Relaxed structures from a DFT study of SiI3CH2CHCH2 adsorbed on Si-terminated CoSi2(111)

They can include metastable forms and reference structures, such as a clean host or a free molecule. Learned potentials proposed many of the starting structures, and made any amorphous part.

A slab (C3Co36H5I3Si73), relaxed in rev-vdW-DF2 with the first 54 atoms held:
120
Lattice="11.3475 0 0 -5.6737 9.8272 0 0 0 30" pbc="T T F"
Si 0 2.184 6
Si 3.783 2.184 6
Si 7.565 2.184 6
Si -1.891 5.46 6
Si 1.891 5.46 6
Si 5.674 5.46 6
Si -3.782 8.735 6
Si 0 8.735 6
Si 3.783 8.735 6
Co 1.891 1.092 6.772
Co 5.674 1.092 6.772
Co 9.456 1.092 6.772
Co 0 4.368 6.772
Co 3.783 4.368 6.772
Co 7.565 4.368 6.772
Co -1.891 7.643 6.772
Co 1.891 7.643 6.772
Co 5.674 7.643 6.772
Si 0 0 7.544
Si 3.783 0 7.544
Si 7.565 0 7.544
Si -1.891 3.276 7.544
Si 1.891 3.276 7.544
Si 5.674 3.276 7.544
Si -3.783 6.552 7.544
Si 0 6.552 7.544
Si 3.783 6.552 7.544
Si 1.891 1.092 9.088
Si 5.674 1.092 9.088
Si 9.456 1.092 9.088
Si 0 4.368 9.088
Si 3.783 4.368 9.088
Si 7.565 4.368 9.088
Si -1.891 7.643 9.088
Si 1.891 7.643 9.088
Si 5.674 7.643 9.088
Co 0 0 9.861
Co 3.783 0 9.861
Co 7.565 0 9.861
Co -1.891 3.276 9.861
Co 1.891 3.276 9.861
Co 5.674 3.276 9.861
Co -3.783 6.552 9.861
Co 0 6.552 9.861
Co 3.783 6.552 9.861
Si 0 2.184 10.633
Si 3.783 2.184 10.633
Si 7.565 2.184 10.633
Si -1.891 5.46 10.633
Si 1.891 5.46 10.633
Si 5.674 5.46 10.633
Si -3.782 8.735 10.633
Si 0 8.735 10.633
Si 3.783 8.735 10.633
Si -1.855 3.254 12.193
Si 1.928 3.255 12.194
Si 5.708 3.255 12.194
Si -3.745 6.533 12.192
Si 0.04 6.532 12.193
Si 3.817 6.531 12.193
Si -5.638 9.805 12.193
Si -1.854 9.806 12.194
Si 1.924 9.804 12.193
Co 0.034 2.163 12.937
Co 3.814 2.165 12.94
Co 7.595 2.162 12.936
Co -1.854 5.444 12.933
Co 1.927 5.44 12.94
Co 5.705 5.442 12.936
Co -3.748 8.719 12.939
Co 0.032 8.715 12.941
Co 3.812 8.716 12.935
Si 1.92 1.076 13.719
Si 5.699 1.075 13.716
Si 9.483 1.075 13.708
Si 0.029 4.351 13.71
Si 3.811 4.351 13.718
Si 7.593 4.353 13.695
Si -1.865 7.627 13.719
Si 1.918 7.627 13.718
Si 5.702 7.628 13.707
Si -1.856 5.444 15.248
Si 0.034 2.164 15.256
Si 3.812 2.166 15.26
Si 7.59 2.161 15.255
Si 1.923 5.442 15.259
Si 5.7 5.445 15.257
Si -3.753 8.723 15.259
Si 0.026 8.715 15.26
Si 3.808 8.716 15.253
Co 1.919 1.078 16.026
Co 5.699 1.072 16.02
Co 9.485 1.071 16.007
Co 0.03 4.351 16.011
Co 3.812 4.35 16.024
Co 7.593 4.354 15.984
Co -1.869 7.624 16.027
Co 1.917 7.626 16.023
Co 5.699 7.63 16.004
Si -1.878 3.258 16.66
Si 1.913 3.265 16.709
Si 5.703 3.264 16.695
Si -3.765 6.531 16.687
Si 0.021 6.536 16.701
Si 3.807 6.539 16.702
Si -5.653 9.812 16.7
Si -1.871 9.813 16.708
Si 1.915 9.815 16.703
H -1.461 4.787 19.044
H -0.306 2.528 19.14
I 6.697 6.311 19.895
I 7.405 2.355 20.017
C 0.058 2.835 20.124
C -1.393 4.881 20.144
H -1.177 5.937 20.382
H 0.794 2.187 20.602
C -0.375 3.951 20.72
Si 8.212 4.55 20.797
H 0.008 4.214 21.711
I 8.173 4.642 23.253

A slab (C3Co36H5I3Si73), relaxed in rev-vdW-DF2 with the first 54 atoms held:
120
Lattice="11.3475 0 0 -5.6737 9.8272 0 0 0 30" pbc="T T F"
Si 0 2.184 6
Si 3.783 2.184 6
Si 7.565 2.184 6
Si -1.891 5.46 6
Si 1.891 5.46 6
Si 5.674 5.46 6
Si -3.782 8.735 6
Si 0 8.735 6
Si 3.783 8.735 6
Co 1.891 1.092 6.772
Co 5.674 1.092 6.772
Co 9.456 1.092 6.772
Co 0 4.368 6.772
Co 3.783 4.368 6.772
Co 7.565 4.368 6.772
Co -1.891 7.643 6.772
Co 1.891 7.643 6.772
Co 5.674 7.643 6.772
Si 0 0 7.544
Si 3.783 0 7.544
Si 7.565 0 7.544
Si -1.891 3.276 7.544
Si 1.891 3.276 7.544
Si 5.674 3.276 7.544
Si -3.783 6.552 7.544
Si 0 6.552 7.544
Si 3.783 6.552 7.544
Si 1.891 1.092 9.088
Si 5.674 1.092 9.088
Si 9.456 1.092 9.088
Si 0 4.368 9.088
Si 3.783 4.368 9.088
Si 7.565 4.368 9.088
Si -1.891 7.643 9.088
Si 1.891 7.643 9.088
Si 5.674 7.643 9.088
Co 0 0 9.861
Co 3.783 0 9.861
Co 7.565 0 9.861
Co -1.891 3.276 9.861
Co 1.891 3.276 9.861
Co 5.674 3.276 9.861
Co -3.783 6.552 9.861
Co 0 6.552 9.861
Co 3.783 6.552 9.861
Si 0 2.184 10.633
Si 3.783 2.184 10.633
Si 7.565 2.184 10.633
Si -1.891 5.46 10.633
Si 1.891 5.46 10.633
Si 5.674 5.46 10.633
Si -3.782 8.735 10.633
Si 0 8.735 10.633
Si 3.783 8.735 10.633
Si -1.859 3.255 12.193
Si 1.927 3.256 12.193
Si 5.711 3.256 12.194
Si -3.747 6.531 12.194
Si 0.037 6.53 12.193
Si 3.819 6.531 12.194
Si -5.639 9.806 12.193
Si -1.854 9.808 12.193
Si 1.931 9.808 12.194
Co 0.029 2.166 12.933
Co 3.817 2.168 12.937
Co 7.596 2.165 12.941
Co -1.86 5.439 12.937
Co 1.925 5.442 12.939
Co 5.706 5.441 12.94
Co -3.751 8.718 12.937
Co 0.038 8.718 12.934
Co 3.817 8.715 12.94
Si 1.918 1.078 13.702
Si 5.7 1.076 13.715
Si 9.482 1.076 13.714
Si 0.027 4.352 13.709
Si 3.811 4.353 13.717
Si 7.591 4.352 13.718
Si -1.863 7.629 13.702
Si 1.919 7.628 13.718
Si 5.702 7.627 13.717
Si 0.033 8.72 15.25
Si 0.023 2.168 15.25
Si 3.81 2.173 15.256
Si 7.59 2.168 15.26
Si -1.865 5.441 15.258
Si 1.923 5.444 15.257
Si 5.703 5.444 15.26
Si -3.756 8.72 15.258
Si 3.813 8.718 15.258
Co 1.913 1.082 15.997
Co 5.695 1.075 16.019
Co 9.482 1.077 16.017
Co 0.027 4.349 16.008
Co 3.811 4.355 16.023
Co 7.591 4.352 16.023
Co -1.862 7.63 15.996
Co 1.918 7.63 16.025
Co 5.702 7.627 16.023
Si -1.869 3.264 16.704
Si 1.911 3.264 16.694
Si 5.694 3.263 16.705
Si -3.756 6.542 16.703
Si 0.017 6.532 16.681
Si 3.803 6.541 16.708
Si -5.652 9.817 16.697
Si -1.879 9.813 16.681
Si 1.916 9.821 16.698
H 0.08 8.5 18.769
H 5.541 1.055 19.61
C 0.299 8.732 19.831
C 6.279 0.353 20.012
I -3.18 9.46 19.982
I -1.604 5.76 20.12
H 1.137 8.087 20.145
C 7.377 0.826 20.612
H 7.549 1.899 20.71
Si -1.237 8.125 20.745
H 8.142 0.159 21.016
I -0.973 8.338 23.173

A slab (C3Co36H5I3Si73), relaxed in rev-vdW-DF2 with the first 54 atoms held:
120
Lattice="11.3475 0 0 -5.6737 9.8272 0 0 0 30" pbc="T T F"
Si 0 2.184 6
Si 3.783 2.184 6
Si 7.565 2.184 6
Si -1.891 5.46 6
Si 1.891 5.46 6
Si 5.674 5.46 6
Si -3.782 8.735 6
Si 0 8.735 6
Si 3.783 8.735 6
Co 1.891 1.092 6.772
Co 5.674 1.092 6.772
Co 9.456 1.092 6.772
Co 0 4.368 6.772
Co 3.783 4.368 6.772
Co 7.565 4.368 6.772
Co -1.891 7.643 6.772
Co 1.891 7.643 6.772
Co 5.674 7.643 6.772
Si 0 0 7.544
Si 3.783 0 7.544
Si 7.565 0 7.544
Si -1.891 3.276 7.544
Si 1.891 3.276 7.544
Si 5.674 3.276 7.544
Si -3.783 6.552 7.544
Si 0 6.552 7.544
Si 3.783 6.552 7.544
Si 1.891 1.092 9.088
Si 5.674 1.092 9.088
Si 9.456 1.092 9.088
Si 0 4.368 9.088
Si 3.783 4.368 9.088
Si 7.565 4.368 9.088
Si -1.891 7.643 9.088
Si 1.891 7.643 9.088
Si 5.674 7.643 9.088
Co 0 0 9.861
Co 3.783 0 9.861
Co 7.565 0 9.861
Co -1.891 3.276 9.861
Co 1.891 3.276 9.861
Co 5.674 3.276 9.861
Co -3.783 6.552 9.861
Co 0 6.552 9.861
Co 3.783 6.552 9.861
Si 0 2.184 10.633
Si 3.783 2.184 10.633
Si 7.565 2.184 10.633
Si -1.891 5.46 10.633
Si 1.891 5.46 10.633
Si 5.674 5.46 10.633
Si -3.782 8.735 10.633
Si 0 8.735 10.633
Si 3.783 8.735 10.633
Si -1.854 3.256 12.193
Si 1.929 3.255 12.194
Si 5.709 3.253 12.194
Si -3.747 6.532 12.193
Si 0.038 6.533 12.194
Si 3.816 6.527 12.193
Si -5.637 9.806 12.193
Si -1.855 9.807 12.194
Si 1.927 9.805 12.193
Co 0.036 2.165 12.937
Co 3.815 2.164 12.94
Co 7.598 2.163 12.937
Co -1.855 5.445 12.933
Co 1.923 5.439 12.94
Co 5.704 5.439 12.937
Co -3.749 8.718 12.939
Co 0.033 8.718 12.94
Co 3.815 8.712 12.933
Si 1.92 1.076 13.717
Si 5.701 1.077 13.718
Si 9.485 1.074 13.702
Si 0.026 4.351 13.716
Si 3.809 4.35 13.718
Si 7.594 4.352 13.701
Si -1.863 7.628 13.717
Si 1.918 7.626 13.714
Si 5.701 7.627 13.709
Si -1.859 5.446 15.25
Si 0.033 2.164 15.256
Si 3.812 2.167 15.26
Si 7.594 2.163 15.258
Si 1.918 5.44 15.259
Si 5.699 5.44 15.257
Si -3.751 8.721 15.257
Si 0.029 8.721 15.259
Si 3.81 8.712 15.25
Co 1.921 1.076 16.023
Co 5.701 1.078 16.024
Co 9.486 1.068 15.996
Co 0.022 4.349 16.022
Co 3.808 4.351 16.023
Co 7.595 4.351 15.995
Co -1.861 7.626 16.023
Co 1.918 7.625 16.017
Co 5.699 7.628 16.008
Si -1.875 3.256 16.682
Si 1.911 3.263 16.705
Si 5.7 3.267 16.703
Si -3.77 6.538 16.675
Si 0.028 6.539 16.701
Si 3.805 6.538 16.704
Si -5.653 9.813 16.694
Si -1.868 9.812 16.709
Si 1.915 9.813 16.697
H -2.156 5.627 18.743
H -0.073 4.462 19.634
C -1.848 5.76 19.8
I 8.691 2.306 19.977
C -0.401 5.45 19.974
I 6.009 5.294 20.141
H -2.088 6.799 20.084
C 0.496 6.297 20.493
H 1.547 6.02 20.586
Si 8.314 4.635 20.742
H 0.211 7.296 20.832
I -2.693 4.793 23.164

A slab (C3Co36H5I3Si73), relaxed in rev-vdW-DF2 with the first 54 atoms held:
120
Lattice="11.3475 0 0 -5.6737 9.8272 0 0 0 30" pbc="T T F"
Si 0 2.184 6
Si 3.783 2.184 6
Si 7.565 2.184 6
Si -1.891 5.46 6
Si 1.891 5.46 6
Si 5.674 5.46 6
Si -3.782 8.735 6
Si 0 8.735 6
Si 3.783 8.735 6
Co 1.891 1.092 6.772
Co 5.674 1.092 6.772
Co 9.456 1.092 6.772
Co 0 4.368 6.772
Co 3.783 4.368 6.772
Co 7.565 4.368 6.772
Co -1.891 7.643 6.772
Co 1.891 7.643 6.772
Co 5.674 7.643 6.772
Si 0 0 7.544
Si 3.783 0 7.544
Si 7.565 0 7.544
Si -1.891 3.276 7.544
Si 1.891 3.276 7.544
Si 5.674 3.276 7.544
Si -3.783 6.552 7.544
Si 0 6.552 7.544
Si 3.783 6.552 7.544
Si 1.891 1.092 9.088
Si 5.674 1.092 9.088
Si 9.456 1.092 9.088
Si 0 4.368 9.088
Si 3.783 4.368 9.088
Si 7.565 4.368 9.088
Si -1.891 7.643 9.088
Si 1.891 7.643 9.088
Si 5.674 7.643 9.088
Co 0 0 9.861
Co 3.783 0 9.861
Co 7.565 0 9.861
Co -1.891 3.276 9.861
Co 1.891 3.276 9.861
Co 5.674 3.276 9.861
Co -3.783 6.552 9.861
Co 0 6.552 9.861
Co 3.783 6.552 9.861
Si 0 2.184 10.633
Si 3.783 2.184 10.633
Si 7.565 2.184 10.633
Si -1.891 5.46 10.633
Si 1.891 5.46 10.633
Si 5.674 5.46 10.633
Si -3.782 8.735 10.633
Si 0 8.735 10.633
Si 3.783 8.735 10.633
Si -1.854 3.251 12.194
Si 1.928 3.254 12.194
Si 5.709 3.253 12.194
Si -3.747 6.528 12.193
Si 0.037 6.53 12.193
Si 3.818 6.53 12.193
Si -5.638 9.807 12.193
Si -1.856 9.807 12.194
Si 1.926 9.81 12.193
Co 0.035 2.164 12.94
Co 3.815 2.165 12.94
Co 7.597 2.166 12.941
Co -1.856 5.436 12.934
Co 1.925 5.439 12.939
Co 5.705 5.438 12.937
Co -3.751 8.716 12.937
Co 0.033 8.719 12.937
Co 3.813 8.719 12.933
Si 1.92 1.076 13.718
Si 5.701 1.077 13.718
Si 9.484 1.077 13.714
Si 0.028 4.351 13.717
Si 3.809 4.35 13.717
Si 7.593 4.353 13.715
Si -1.864 7.626 13.702
Si 1.919 7.628 13.709
Si 5.699 7.627 13.702
Si -1.861 5.438 15.25
Si 3.808 8.723 15.25
Si 0.031 2.166 15.258
Si 3.812 2.166 15.26
Si 7.592 2.17 15.26
Si 1.921 5.439 15.257
Si 5.698 5.441 15.256
Si -3.756 8.72 15.258
Si 0.03 8.723 15.258
Co 1.921 1.075 16.023
Co 5.702 1.078 16.024
Co 9.482 1.077 16.016
Co 3.808 4.349 16.023
Co 0.025 4.35 16.023
Co 7.592 4.358 16.021
Co -1.864 7.625 15.995
Co 1.921 7.629 16.008
Co 5.693 7.63 15.996
Si -1.873 3.257 16.699
Si 1.911 3.263 16.708
Si 5.696 3.265 16.705
Si -3.763 6.548 16.682
Si 0.027 6.547 16.677
Si 3.804 6.54 16.694
Si -5.654 9.814 16.697
Si -1.869 9.809 16.703
Si 1.914 9.814 16.704
H -1.587 5.56 18.75
H 7.656 4.422 19.613
C -1.651 5.236 19.809
C 8.66 4.178 19.98
I -4.159 7.747 19.974
H -0.648 4.886 20.107
I -0.202 8.448 20.138
C 8.885 2.979 20.529
H 8.087 2.241 20.62
Si -1.982 6.842 20.741
H -1.473 2.694 20.895
I -2.03 6.479 23.165

A slab (C3Co36H5I3Si73), relaxed in rev-vdW-DF2 with the first 54 atoms held:
120
Lattice="11.3475 0 0 -5.6737 9.8272 0 0 0 30" pbc="T T F"
Si 0 2.184 6
Si 3.783 2.184 6
Si 7.565 2.184 6
Si -1.891 5.46 6
Si 1.891 5.46 6
Si 5.674 5.46 6
Si -3.782 8.735 6
Si 0 8.735 6
Si 3.783 8.735 6
Co 1.891 1.092 6.772
Co 5.674 1.092 6.772
Co 9.456 1.092 6.772
Co 0 4.368 6.772
Co 3.783 4.368 6.772
Co 7.565 4.368 6.772
Co -1.891 7.643 6.772
Co 1.891 7.643 6.772
Co 5.674 7.643 6.772
Si 0 0 7.544
Si 3.783 0 7.544
Si 7.565 0 7.544
Si -1.891 3.276 7.544
Si 1.891 3.276 7.544
Si 5.674 3.276 7.544
Si -3.783 6.552 7.544
Si 0 6.552 7.544
Si 3.783 6.552 7.544
Si 1.891 1.092 9.088
Si 5.674 1.092 9.088
Si 9.456 1.092 9.088
Si 0 4.368 9.088
Si 3.783 4.368 9.088
Si 7.565 4.368 9.088
Si -1.891 7.643 9.088
Si 1.891 7.643 9.088
Si 5.674 7.643 9.088
Co 0 0 9.861
Co 3.783 0 9.861
Co 7.565 0 9.861
Co -1.891 3.276 9.861
Co 1.891 3.276 9.861
Co 5.674 3.276 9.861
Co -3.783 6.552 9.861
Co 0 6.552 9.861
Co 3.783 6.552 9.861
Si 0 2.184 10.633
Si 3.783 2.184 10.633
Si 7.565 2.184 10.633
Si -1.891 5.46 10.633
Si 1.891 5.46 10.633
Si 5.674 5.46 10.633
Si -3.782 8.735 10.633
Si 0 8.735 10.633
Si 3.783 8.735 10.633
Si -1.855 3.255 12.193
Si 1.928 3.255 12.194
Si 5.71 3.253 12.193
Si -3.744 6.532 12.192
Si 0.037 6.531 12.194
Si 3.818 6.529 12.194
Si -5.638 9.807 12.193
Si -1.853 9.809 12.193
Si 1.925 9.803 12.193
Co 0.033 2.166 12.939
Co 3.816 2.167 12.941
Co 7.597 2.161 12.935
Co -1.855 5.442 12.938
Co 1.924 5.439 12.939
Co 5.708 5.439 12.937
Co -3.746 8.721 12.933
Co 0.031 8.716 12.939
Co 3.813 8.715 12.937
Si 1.919 1.077 13.716
Si 5.701 1.075 13.716
Si 9.484 1.075 13.71
Si 0.029 4.352 13.717
Si 3.81 4.353 13.717
Si 7.594 4.35 13.704
Si -1.865 7.627 13.716
Si 1.918 7.626 13.714
Si 5.703 7.628 13.7
Si -3.751 8.724 15.249
Si 0.03 2.169 15.257
Si 3.812 2.17 15.26
Si 7.593 2.161 15.252
Si -1.859 5.44 15.257
Si 1.92 5.443 15.258
Si 5.705 5.44 15.258
Si 0.025 8.717 15.258
Si 3.809 8.717 15.258
Co 1.92 1.078 16.023
Co 5.7 1.075 16.02
Co 9.483 1.076 16.011
Co 7.595 4.345 15.998
Co 0.03 4.351 16.022
Co 3.81 4.356 16.023
Co -1.869 7.625 16.023
Co 1.916 7.628 16.017
Co 5.706 7.628 15.993
Si -1.87 3.262 16.696
Si 1.915 3.263 16.708
Si 5.698 3.263 16.698
Si -3.767 6.534 16.688
Si 0.022 6.537 16.7
Si 3.809 6.544 16.697
Si -5.656 9.812 16.683
Si -1.868 9.817 16.699
Si 1.914 9.814 16.702
H -3.912 8.972 19.047
H -1.623 7.92 19.297
I 6.842 5.638 19.929
I 3.884 8.36 19.987
C -3.965 9.15 20.137
H 1.233 0.306 20.295
C -1.569 8.421 20.267
Si 6.167 7.86 20.8
H -0.616 8.38 20.796
C -2.622 9.062 20.786
H -2.531 9.544 21.764
I 6.169 7.825 23.258

A slab (C3Co36H5I3Si73), relaxed in rev-vdW-DF2 with the first 54 atoms held:
120
Lattice="11.3475 0 0 -5.6737 9.8272 0 0 0 30" pbc="T T F"
Si 0 2.184 6
Si 3.783 2.184 6
Si 7.565 2.184 6
Si -1.891 5.46 6
Si 1.891 5.46 6
Si 5.674 5.46 6
Si -3.782 8.735 6
Si 0 8.735 6
Si 3.783 8.735 6
Co 1.891 1.092 6.772
Co 5.674 1.092 6.772
Co 9.456 1.092 6.772
Co 0 4.368 6.772
Co 3.783 4.368 6.772
Co 7.565 4.368 6.772
Co -1.891 7.643 6.772
Co 1.891 7.643 6.772
Co 5.674 7.643 6.772
Si 0 0 7.544
Si 3.783 0 7.544
Si 7.565 0 7.544
Si -1.891 3.276 7.544
Si 1.891 3.276 7.544
Si 5.674 3.276 7.544
Si -3.783 6.552 7.544
Si 0 6.552 7.544
Si 3.783 6.552 7.544
Si 1.891 1.092 9.088
Si 5.674 1.092 9.088
Si 9.456 1.092 9.088
Si 0 4.368 9.088
Si 3.783 4.368 9.088
Si 7.565 4.368 9.088
Si -1.891 7.643 9.088
Si 1.891 7.643 9.088
Si 5.674 7.643 9.088
Co 0 0 9.861
Co 3.783 0 9.861
Co 7.565 0 9.861
Co -1.891 3.276 9.861
Co 1.891 3.276 9.861
Co 5.674 3.276 9.861
Co -3.783 6.552 9.861
Co 0 6.552 9.861
Co 3.783 6.552 9.861
Si 0 2.184 10.633
Si 3.783 2.184 10.633
Si 7.565 2.184 10.633
Si -1.891 5.46 10.633
Si 1.891 5.46 10.633
Si 5.674 5.46 10.633
Si -3.782 8.735 10.633
Si 0 8.735 10.633
Si 3.783 8.735 10.633
Si 5.677 3.245 12.195
Si -1.85 3.253 12.196
Si 1.915 3.256 12.186
Si 0.024 6.538 12.185
Si 3.814 6.536 12.184
Si -3.756 6.564 12.195
Si -5.646 9.817 12.185
Si -1.864 9.809 12.187
Si 1.916 9.816 12.185
Co 7.587 2.173 12.929
Co 1.918 5.448 12.921
Co 5.705 5.442 12.921
Co -1.872 5.45 12.928
Co 0.024 8.721 12.931
Co 3.808 8.721 12.925
Co 3.773 2.146 12.974
Co 0.046 2.156 12.978
Co -3.758 8.759 12.973
Si 5.694 1.079 13.71
Si 9.472 1.077 13.699
Si 0.02 4.363 13.689
Si 3.802 4.355 13.69
Si 7.585 4.357 13.708
Si -1.872 7.635 13.715
Si 1.909 7.634 13.695
Si 5.693 7.632 13.697
Si 1.905 1.083 13.831
Si 7.59 2.171 15.246
Si 5.695 5.449 15.233
Si -1.872 5.455 15.244
Si 1.914 5.49 15.219
Si 0.031 8.717 15.236
Si 3.764 8.701 15.222
Si 0.022 2.17 15.292
Si 3.778 2.152 15.288
Si -3.764 8.753 15.286
Co 5.694 1.094 16.01
Co 9.482 1.069 15.993
Co 0.025 4.364 15.976
Co 3.796 4.351 15.977
Co 7.588 4.359 16.014
Co -1.888 7.633 16.02
Co 1.899 7.636 16.01
Co 5.688 7.639 15.99
Co 1.894 1.095 16.373
Si 1.914 3.37 16.645
Si -1.875 3.268 16.676
Si 5.697 3.289 16.669
Si 0.008 6.541 16.696
Si 3.8 6.538 16.684
Si 7.564 6.533 16.685
Si -1.775 9.764 16.684
Si 1.907 9.823 16.696
Si 5.614 9.753 16.67
C 1.147 0.595 18.277
C 1.845 1.926 18.324
H 3.945 2.531 18.58
H 1.099 2.687 18.631
H -3.966 9.577 18.696
H 0.161 0.672 18.776
C 3.128 2.025 19.133
H 3.509 1.026 19.41
I 2.112 5.276 20.113
Si 2.926 3.026 20.717
I 5.117 3.17 21.811
I 1.263 1.915 22.155
